Computed properties of Ca4SiI4 (P-43m)

This crystal was modelled from Ca4SiBr4 (P-43m; itself a randomly generated crystal) by replacing Br by I.

How was it computed?
We optimised the atoms and lattice with plane-wave LDA in GPAW, keeping the symmetry. We then ran the hybrid HSE06 (VASP) on the result. For comparison we relaxed it with the machine-learned potential PET-OMAD-S.

Computing times, on virtual CPUs of a shared server
Method | k-points | One run
LDA (GPAW) | 4×4×4 | 3.4 min on 2 CPUs
rSCAN (Quantum ESPRESSO) | 4×4×4 | not given
HSE06 (VASP) | 2×2×2 | not given
PET-OMAD-S | n/a | under 1 s on 1 CPU
One run is the wall time to compute the 9-atom cell from scratch, at fixed geometry with those k-points, plus any analysis of its bands, orbitals and charges, which differs between methods.

A machine-learned potential finds that this structure, once disturbed, distorts and gains at least 231 meV per atom. Spin-orbit coupling is left out of the properties listed below, though the crystal holds I. The formation energy's elemental references include the I2 molecule.

Where are the atoms?
{"space_group": "P-43m (No. 215)", "abc_angstrom": [7.098, 7.098, 7.098], "angles": [90, 90, 90], "sites": [["Si", "1b", 0.5, 0.5, 0.5], ["Ca", "4e", 0.2672, 0.2672, 0.7328], ["I", "1a", 0, 0, 0], ["I", "3d", 0, 0, 0.5]]}

Ca has 4 I at 3.15 to 3.28 and 1 Si at 2.86 Å.

What does the calculation predict?
Property | Method and value
Band gap (eV) | LDA gives 0.48, HSE06 gives 1.13
Formation energy (eV/atom) | LDA gives −1.136, PET-OMAD-S gives −0.996
Volume per atom (Å³) | LDA gives 39.74, PET-OMAD-S gives 41.49
Harmonic-mean electron mass (m_e) | LDA gives 0.185
Harmonic-mean hole mass (m_e) | LDA gives 0.51

In LDA the gap is direct; the valence edge is mainly Si p and Ca d.

What is known of its stability?
At 0 K, LDA finds no imaginary vibration at the zone centre, though local-orbital LDA in the program SIESTA finds a vibration that is very soft or unstable.